Relaxed surfaces of La2Ag5Al5 (Pmmm)

Miller indices refer to the conventional cell with roughly a = 4.5 Å, b = 5.6 Å, c = 9.8 Å. A slab's termination, or an adsorbate's site, needn't be the most stable one. Unless it was free, the lattice is the bulk crystal's, which may come from another functional.

A (001) slab with CO2H added as an adsorbate (Ag10Al10CHLa4O2), relaxed in RPBE with the first 12 atoms held:
28
Lattice="4.4999 5.6156 0 -4.4999 5.6156 0 0 0 23.9153" pbc="T T F"
Ag 0 2.808 6.713
Ag 0 8.423 6.713
Ag 0 0 7.594
Al -2.25 4.172 7.587
Al 2.25 4.172 7.587
Ag 0 5.616 7.594
Al -2.25 7.059 7.587
Al 2.25 7.059 7.587
La 0 2.808 9.879
Ag -2.25 5.616 9.879
Ag 2.25 5.616 9.879
La 0 8.423 9.879
Ag 0.004 5.615 11.731
Ag 4.495 5.614 11.745
Al 2.249 4.171 12.236
Al 2.249 7.059 12.234
Al -2.249 7.03 12.35
Al -2.249 4.199 12.351
Ag 0.002 2.799 13.246
Ag 0.002 8.428 13.247
Al 2.253 2.967 14.759
Al 2.255 8.258 14.759
La -0.256 5.613 14.919
La -4.249 5.614 14.983
C -2.295 5.614 16.713
O -3.393 5.615 17.33
O -1.132 5.616 17.489
H -1.362 5.624 18.443

A (001) slab with CO2H added as an adsorbate (Ag10Al10CHLa4O2), relaxed in RPBE with the first 12 atoms held:
28
Lattice="4.4999 5.6156 0 -4.4999 5.6156 0 0 0 23.9153" pbc="T T F"
Ag 0 2.808 6.713
Ag 0 8.423 6.713
Ag 0 0 7.594
Al -2.25 4.172 7.587
Al 2.25 4.172 7.587
Ag 0 5.616 7.594
Al -2.25 7.059 7.587
Al 2.25 7.059 7.587
La 0 2.808 9.879
Ag -2.25 5.616 9.879
Ag 2.25 5.616 9.879
La 0 8.423 9.879
Ag 4.483 5.603 11.736
Ag -0.001 5.601 11.772
Al -2.256 4.162 12.19
Al -2.264 7.016 12.295
Al 2.234 4.195 12.42
Al 2.244 7.025 12.355
Ag 0.013 8.419 13.24
Ag -0.054 2.798 13.292
Al -2.246 8.205 14.802
Al -2.3 3.093 14.884
La 4.4 5.631 14.895
La 0.108 5.595 14.956
C 1.884 7.227 16.231
O 2.489 6.071 16.334
H 0.22 8.01 16.901
O 0.745 7.2 17.092

A (001) slab with CO2H added as an adsorbate (Ag10Al10CHLa4O2), relaxed in RPBE with the first 12 atoms held:
28
Lattice="4.4999 5.6156 0 -4.4999 5.6156 0 0 0 23.9153" pbc="T T F"
Ag 0 2.808 6.713
Ag 0 8.423 6.713
Ag 0 0 7.594
Al -2.25 4.172 7.587
Al 2.25 4.172 7.587
Ag 0 5.616 7.594
Al -2.25 7.059 7.587
Al 2.25 7.059 7.587
La 0 2.808 9.879
Ag -2.25 5.616 9.879
Ag 2.25 5.616 9.879
La 0 8.423 9.879
Ag -0.011 5.596 11.76
Ag 0.011 11.211 11.76
Al 2.25 4.147 12.152
Al 2.25 7.012 12.287
Al -2.25 7.022 12.385
Al -2.25 4.191 12.452
Ag 0.037 2.816 13.264
Ag -0.037 8.432 13.264
Al 2.25 8.148 14.803
Al 2.25 3.118 14.885
La -4.359 5.636 14.928
La -0.141 5.636 14.928
O -2.25 6.024 16.273
C -2.25 7.339 16.38
H 2.25 3.085 17.694
O -2.25 7.721 17.703

A (001) slab with CO2H added as an adsorbate (Ag10Al10CHLa4O2), relaxed in RPBE with the first 12 atoms held:
28
Lattice="4.4999 5.6156 0 -4.4999 5.6156 0 0 0 23.9153" pbc="T T F"
Ag 0 2.808 6.713
Ag 0 8.423 6.713
Ag 0 0 7.594
Al -2.25 4.172 7.587
Al 2.25 4.172 7.587
Ag 0 5.616 7.594
Al -2.25 7.059 7.587
Al 2.25 7.059 7.587
La 0 2.808 9.879
Ag -2.25 5.616 9.879
Ag 2.25 5.616 9.879
La 0 8.423 9.879
Ag -4.482 5.616 11.736
Ag -0.02 5.616 11.736
Al 2.249 4.178 12.215
Al 2.249 7.056 12.213
Al -2.251 4.208 12.42
Al -2.251 7.024 12.42
Ag -0.001 2.807 13.236
Ag -0.001 8.423 13.234
Al 2.252 3.039 14.756
Al 2.249 8.189 14.754
La -4.495 5.611 14.956
La -0.011 5.611 14.954
O -3.385 5.617 17.111
O -1.12 5.617 17.109
C -2.252 5.627 17.684
H -2.252 5.647 18.793

A (011) slab with CO2H added as an adsorbate (Ag20Al20CHLa8O2), relaxed in RPBE with the first 24 atoms held:
52
Lattice="8.9999 0 0 0 11.4103 0 0 0 23.8575" pbc="T T F"
Ag 0 5.477 6.745
Ag 4.5 5.477 6.745
Ag 0 10.979 6.694
Ag 4.5 10.979 6.694
Ag 2.25 1.119 7.534
Ag 6.75 1.119 7.534
Al 2.25 4.17 7.612
Al 6.75 4.17 7.612
Al 2.25 6.879 7.565
Al 6.75 6.879 7.565
Al 2.25 9.789 7.593
Al 6.75 9.789 7.593
Ag 0 8.281 7.88
Ag 4.5 8.281 7.88
Ag 0 2.757 8.15
Ag 4.5 2.757 8.15
Al 2.25 2.635 9.88
Al 6.75 2.635 9.88
La 0 5.527 9.89
La 4.5 5.527 9.89
Al 2.25 8.419 9.899
Al 6.75 8.419 9.899
La 0 11.233 9.89
La 4.5 11.233 9.89
Ag 0.007 8.3 11.431
Ag 4.498 8.311 11.424
Ag 4.504 2.687 11.535
Ag 8.987 2.691 11.523
Al 2.236 1.257 12.339
Al 2.256 7.055 12.328
Ag 2.243 9.895 12.301
Ag 6.765 9.863 12.278
Al 6.752 1.281 12.401
Al 2.246 4.123 12.381
Al 6.748 4.135 12.383
Al 6.755 7.026 12.363
Ag 0.003 5.594 13.114
Ag 4.503 5.583 13.097
Ag 4.501 0.03 13.306
Ag 0.008 0.056 13.396
Al 2.256 5.739 14.732
La 4.542 8.339 14.654
La 0 8.378 14.662
Al 6.736 11.005 14.747
La 0.128 2.919 14.772
La 4.323 2.911 14.79
Al 6.753 5.597 14.792
Al 2.273 10.991 14.846
C 2.645 1.129 16.105
O 2.025 2.27 16.207
H 4.351 0.383 16.685
O 3.827 1.19 16.904

A (011) slab with CO2H added as an adsorbate (Ag20Al20CHLa8O2), relaxed in RPBE with the first 24 atoms held:
52
Lattice="8.9999 0 0 0 11.4103 0 0 0 23.8575" pbc="T T F"
Ag 0 5.477 6.745
Ag 4.5 5.477 6.745
Ag 0 10.979 6.694
Ag 4.5 10.979 6.694
Ag 2.25 1.119 7.534
Ag 6.75 1.119 7.534
Al 2.25 4.17 7.612
Al 6.75 4.17 7.612
Al 2.25 6.879 7.565
Al 6.75 6.879 7.565
Al 2.25 9.789 7.593
Al 6.75 9.789 7.593
Ag 0 8.281 7.88
Ag 4.5 8.281 7.88
Ag 0 2.757 8.15
Ag 4.5 2.757 8.15
Al 2.25 2.635 9.88
Al 6.75 2.635 9.88
La 0 5.527 9.89
La 4.5 5.527 9.89
Al 2.25 8.419 9.899
Al 6.75 8.419 9.899
La 0 11.233 9.89
La 4.5 11.233 9.89
Ag 4.509 8.288 11.418
Ag 8.99 8.288 11.418
Ag 0.004 2.7 11.52
Ag 4.496 2.7 11.521
Ag 2.25 9.884 12.205
Al 2.25 7.047 12.313
Ag 6.75 9.879 12.261
Al 2.25 1.308 12.395
Al 6.75 1.297 12.369
Al 2.249 4.145 12.399
Al 6.75 4.148 12.357
Al 6.749 7.038 12.363
Ag 4.503 5.602 13.124
Ag 8.996 5.604 13.124
Ag 0.003 0.068 13.327
Ag 4.497 0.068 13.327
Al 2.249 5.778 14.735
La 4.511 8.407 14.659
La 8.987 8.409 14.659
Al 2.25 10.928 14.664
Al 6.75 11.043 14.712
La 0.045 2.918 14.805
La 4.452 2.915 14.807
Al 6.749 5.614 14.777
O 1.108 2.679 16.982
O 3.372 2.677 16.976
C 2.242 2.622 17.551
H 2.244 2.515 18.656
